Relaxed crystal structures

Ga15MoN16 (Cm), relaxed in r2SCAN:
{"group": "Cm", "cell": {"a": 11.125, "b": 12.803, "c": 7.607, "beta": 136.96}, "sites": [["Mo", "2a", -0.0118, 0, -0.0349], ["Ga", "2a", 0.5017, 0, 0.0037], ["Ga", "4b", 0, 0.2507, 0.0013], ["Ga", "4b", 0.2542, 0.1273, 0.0017], ["Ga", "4b", 0.7473, 0.1266, 0.0012], ["Ga", "2a", 0.4152, 0, 0.4997], ["Ga", "2a", 0.9168, 0, 0.4937], ["Ga", "4b", 0.4158, 0.2503, 0.5003], ["Ga", "4b", 0.6628, 0.1275, 0.4969], ["Ga", "4b", 0.1668, 0.1243, 0.4982], ["N", "2a", 0.1869, 0, 0.3745], ["N", "2a", 0.6943, 0, 0.389], ["N", "4b", 0.1883, 0.2496, 0.3764], ["N", "4b", 0.4372, 0.1253, 0.377], ["N", "4b", 0.9391, 0.1259, 0.3772], ["N", "2a", 0.6056, 0, 0.8796], ["N", "2a", 0.1141, 0, 0.8713], ["N", "4b", 0.6031, 0.2514, 0.8768], ["N", "4b", 0.8464, 0.1307, 0.872], ["N", "4b", 0.3574, 0.1246, 0.8785]]}

Ga15RuN16 (Cm), relaxed in r2SCAN:
{"group": "Cm", "cell": {"a": 11.153, "b": 12.741, "c": 7.601, "beta": 137.12}, "sites": [["Ru", "2a", -0.0071, 0, -0.0238], ["Ga", "2a", 0.5008, 0, 0.0019], ["Ga", "4b", 0, 0.249, -0.0002], ["Ga", "4b", 0.2541, 0.1266, 0.0005], ["Ga", "4b", 0.7462, 0.1254, 0], ["Ga", "2a", 0.4151, 0, 0.4971], ["Ga", "2a", 0.9197, 0, 0.499], ["Ga", "4b", 0.4159, 0.2501, 0.4999], ["Ga", "4b", 0.6642, 0.1263, 0.4982], ["Ga", "4b", 0.1649, 0.1246, 0.4963], ["N", "2a", 0.1878, 0, 0.3729], ["N", "2a", 0.6942, 0, 0.3864], ["N", "4b", 0.1889, 0.2499, 0.3768], ["N", "4b", 0.4385, 0.1254, 0.3769], ["N", "4b", 0.9386, 0.1258, 0.3762], ["N", "2a", 0.603, 0, 0.877], ["N", "2a", 0.119, 0, 0.873], ["N", "4b", 0.6034, 0.2517, 0.877], ["N", "4b", 0.8462, 0.1282, 0.8748], ["N", "4b", 0.3574, 0.1257, 0.8765]]}

Ga15TcON15 (Cm), relaxed in r2SCAN:
{"group": "Cm", "cell": {"a": 11.101, "b": 12.8, "c": 7.632, "beta": 136.69}, "sites": [["Tc", "2a", 0, 0, -0.002], ["Ga", "2a", 0.5001, 0, 0.0006], ["Ga", "4b", -0.0002, 0.2484, 0.0004], ["Ga", "4b", 0.25, 0.1252, -0.0006], ["Ga", "4b", 0.7485, 0.1271, -0.0004], ["Ga", "2a", 0.4294, 0, 0.5132], ["Ga", "2a", 0.9169, 0, 0.4965], ["Ga", "4b", 0.4167, 0.2497, 0.502], ["Ga", "4b", 0.6636, 0.126, 0.4962], ["Ga", "4b", 0.1709, 0.1305, 0.5164], ["O", "2a", 0.217, 0, 0.4363], ["N", "2a", 0.6887, 0, 0.3768], ["N", "4b", 0.1877, 0.2481, 0.3753], ["N", "4b", 0.4347, 0.1243, 0.3748], ["N", "4b", 0.9387, 0.1261, 0.3749], ["N", "2a", 0.6084, 0, 0.8827], ["N", "2a", 0.1141, 0, 0.8617], ["N", "4b", 0.6022, 0.2514, 0.8758], ["N", "4b", 0.838, 0.1361, 0.8616], ["N", "4b", 0.3606, 0.1255, 0.8846]]}

Ga15TcON15 (Cm), relaxed in HSEsol:
{"group": "Cm", "cell": {"a": 11.022, "b": 12.709, "c": 7.573, "beta": 136.72}, "sites": [["Tc", "2a", -0.0006, 0, -0.0029], ["Ga", "2a", 0.5001, 0, 0.0007], ["Ga", "4b", -0.0002, 0.2485, 0.0003], ["Ga", "4b", 0.25, 0.1253, -0.0006], ["Ga", "4b", 0.7484, 0.1271, -0.0004], ["Ga", "2a", 0.4291, 0, 0.5129], ["Ga", "2a", 0.9168, 0, 0.4965], ["Ga", "4b", 0.4167, 0.2497, 0.5019], ["Ga", "4b", 0.6635, 0.126, 0.496], ["Ga", "4b", 0.1708, 0.1304, 0.516], ["O", "2a", 0.2167, 0, 0.4357], ["N", "2a", 0.6888, 0, 0.377], ["N", "4b", 0.1878, 0.2481, 0.3755], ["N", "4b", 0.4348, 0.1244, 0.3751], ["N", "4b", 0.9389, 0.126, 0.3752], ["N", "2a", 0.6083, 0, 0.8827], ["N", "2a", 0.114, 0, 0.8625], ["N", "4b", 0.6024, 0.2514, 0.8761], ["N", "4b", 0.8384, 0.1359, 0.8622], ["N", "4b", 0.3606, 0.1255, 0.8847]]}

Ga15RhON15 (Cm), relaxed in r2SCAN:
{"group": "Cm", "cell": {"a": 11.085, "b": 12.791, "c": 7.612, "beta": 136.74}, "sites": [["Rh", "2a", -0.0061, 0, -0.0117], ["Ga", "2a", 0.5002, 0, 0.0007], ["Ga", "4b", -0.0004, 0.2491, 0.0001], ["Ga", "4b", 0.2501, 0.1252, -0.0005], ["Ga", "4b", 0.7485, 0.1267, -0.0002], ["Ga", "2a", 0.4261, 0, 0.5087], ["Ga", "2a", 0.9175, 0, 0.4991], ["Ga", "4b", 0.4167, 0.2499, 0.5018], ["Ga", "4b", 0.6646, 0.1259, 0.4981], ["Ga", "4b", 0.1689, 0.1295, 0.5109], ["O", "2a", 0.2121, 0, 0.4257], ["N", "2a", 0.6892, 0, 0.3784], ["N", "4b", 0.1877, 0.2485, 0.3752], ["N", "4b", 0.435, 0.1247, 0.3751], ["N", "4b", 0.9385, 0.1256, 0.3753], ["N", "2a", 0.6071, 0, 0.8807], ["N", "2a", 0.1141, 0, 0.866], ["N", "4b", 0.6028, 0.2513, 0.8763], ["N", "4b", 0.8406, 0.1355, 0.865], ["N", "4b", 0.359, 0.125, 0.8817]]}

Ga14RhSiN16 (Cm), relaxed in r2SCAN:
{"group": "Cm", "cell": {"a": 11.027, "b": 12.72, "c": 7.558, "beta": 136.58}, "sites": [["Rh", "2a", 0.0049, 0, 0.0133], ["Ga", "2a", 0.4969, 0, -0.0054], ["Ga", "4b", -0.0006, 0.249, 0.0017], ["Ga", "4b", 0.2492, 0.1232, 0.0017], ["Ga", "4b", 0.7488, 0.1269, -0.0029], ["Si", "2a", 0.4207, 0, 0.5095], ["Ga", "2a", 0.9175, 0, 0.4979], ["Ga", "4b", 0.4167, 0.2499, 0.5039], ["Ga", "4b", 0.6656, 0.1237, 0.499], ["Ga", "4b", 0.1723, 0.1256, 0.5088], ["N", "2a", 0.2278, 0, 0.4293], ["N", "2a", 0.6877, 0, 0.3717], ["N", "4b", 0.1874, 0.2502, 0.3769], ["N", "4b", 0.4357, 0.1144, 0.3884], ["N", "4b", 0.9385, 0.1266, 0.3729], ["N", "2a", 0.5965, 0, 0.8549], ["N", "2a", 0.1101, 0, 0.8629], ["N", "4b", 0.6047, 0.2517, 0.8796], ["N", "4b", 0.8417, 0.1343, 0.8641], ["N", "4b", 0.3592, 0.1255, 0.8859]]}

MgGa14TcN16 (Cm), relaxed in r2SCAN:
{"group": "Cm", "cell": {"a": 11.128, "b": 12.814, "c": 7.608, "beta": 136.99}, "sites": [["Tc", "2a", -0.0079, 0, -0.0222], ["Ga", "2a", 0.5025, 0, 0.0037], ["Ga", "4b", 0.0012, 0.2516, 0.001], ["Ga", "4b", 0.2555, 0.1292, 0.0041], ["Ga", "4b", 0.7478, 0.1243, 0.0049], ["Mg", "2a", 0.4148, 0, 0.4961], ["Ga", "2a", 0.9147, 0, 0.4939], ["Ga", "4b", 0.417, 0.2492, 0.4993], ["Ga", "4b", 0.6616, 0.1275, 0.4939], ["Ga", "4b", 0.1635, 0.1254, 0.4953], ["N", "2a", 0.1689, 0, 0.3571], ["N", "2a", 0.693, 0, 0.388], ["N", "4b", 0.1895, 0.2493, 0.3761], ["N", "4b", 0.4394, 0.1308, 0.3718], ["N", "4b", 0.9398, 0.1253, 0.3821], ["N", "2a", 0.6113, 0, 0.8927], ["N", "2a", 0.112, 0, 0.8805], ["N", "4b", 0.6036, 0.2499, 0.8763], ["N", "4b", 0.8506, 0.1268, 0.8754], ["N", "4b", 0.3549, 0.1247, 0.8744]]}

Ga15RuON15 (Cm), relaxed in r2SCAN:
{"group": "Cm", "cell": {"a": 11.126, "b": 12.768, "c": 7.624, "beta": 136.79}, "sites": [["Ru", "2a", -0.0021, 0, -0.0203], ["Ga", "2a", 0.5001, 0, 0.0007], ["Ga", "4b", -0.0007, 0.2473, 0], ["Ga", "4b", 0.2521, 0.1265, -0.0001], ["Ga", "4b", 0.7479, 0.1269, 0.0002], ["Ga", "2a", 0.4276, 0, 0.5106], ["Ga", "2a", 0.9173, 0, 0.4973], ["Ga", "4b", 0.4166, 0.2499, 0.5019], ["Ga", "4b", 0.6642, 0.1262, 0.4978], ["Ga", "4b", 0.1696, 0.1294, 0.5114], ["O", "2a", 0.2135, 0, 0.4274], ["N", "2a", 0.6898, 0, 0.3786], ["N", "4b", 0.188, 0.2483, 0.3752], ["N", "4b", 0.4354, 0.1247, 0.3752], ["N", "4b", 0.9393, 0.1256, 0.3758], ["N", "2a", 0.607, 0, 0.8816], ["N", "2a", 0.1187, 0, 0.8656], ["N", "4b", 0.602, 0.2517, 0.8761], ["N", "4b", 0.8383, 0.134, 0.8645], ["N", "4b", 0.3602, 0.1259, 0.8824]]}

Ga14TcSiN16 (Cm), relaxed in r2SCAN:
{"group": "Cm", "cell": {"a": 11.036, "b": 12.73, "c": 7.566, "beta": 136.43}, "sites": [["Tc", "2a", 0.0084, 0, 0.0235], ["Ga", "2a", 0.4969, 0, -0.0055], ["Ga", "4b", -0.0005, 0.2486, 0.0018], ["Ga", "4b", 0.2484, 0.1231, 0.0015], ["Ga", "4b", 0.7494, 0.1271, -0.0025], ["Si", "2a", 0.4233, 0, 0.5132], ["Ga", "2a", 0.9168, 0, 0.4956], ["Ga", "4b", 0.4167, 0.2495, 0.5042], ["Ga", "4b", 0.6638, 0.124, 0.496], ["Ga", "4b", 0.174, 0.1266, 0.5136], ["N", "2a", 0.2322, 0, 0.4374], ["N", "2a", 0.6873, 0, 0.3704], ["N", "4b", 0.1871, 0.2499, 0.3763], ["N", "4b", 0.4353, 0.1141, 0.3882], ["N", "4b", 0.9388, 0.1273, 0.3731], ["N", "2a", 0.5979, 0, 0.8566], ["N", "2a", 0.1083, 0, 0.8596], ["N", "4b", 0.6042, 0.2515, 0.8791], ["N", "4b", 0.8385, 0.1352, 0.8587], ["N", "4b", 0.3602, 0.1256, 0.8883]]}

Ga14RuSiN16 (Cm), relaxed in r2SCAN:
{"group": "Cm", "cell": {"a": 11.052, "b": 12.638, "c": 7.556, "beta": 136.47}, "sites": [["Ru", "2a", 0.0073, 0, 0.0376], ["Ga", "2a", 0.4954, 0, -0.0098], ["Ga", "4b", -0.0009, 0.2479, -0.0008], ["Ga", "4b", 0.2482, 0.1224, 0.0008], ["Ga", "4b", 0.7514, 0.1256, -0.0006], ["Si", "2a", 0.4249, 0, 0.5122], ["Ga", "2a", 0.9184, 0, 0.5021], ["Ga", "4b", 0.4171, 0.2491, 0.5043], ["Ga", "4b", 0.6644, 0.1232, 0.4945], ["Ga", "4b", 0.1703, 0.1252, 0.507], ["N", "2a", 0.2366, 0, 0.44], ["N", "2a", 0.686, 0, 0.366], ["N", "4b", 0.1871, 0.2494, 0.375], ["N", "4b", 0.4372, 0.1146, 0.388], ["N", "4b", 0.9387, 0.127, 0.3744], ["N", "2a", 0.598, 0, 0.8561], ["N", "2a", 0.1074, 0, 0.8669], ["N", "4b", 0.6057, 0.2508, 0.8797], ["N", "4b", 0.8431, 0.1283, 0.8619], ["N", "4b", 0.3579, 0.1269, 0.8844]]}
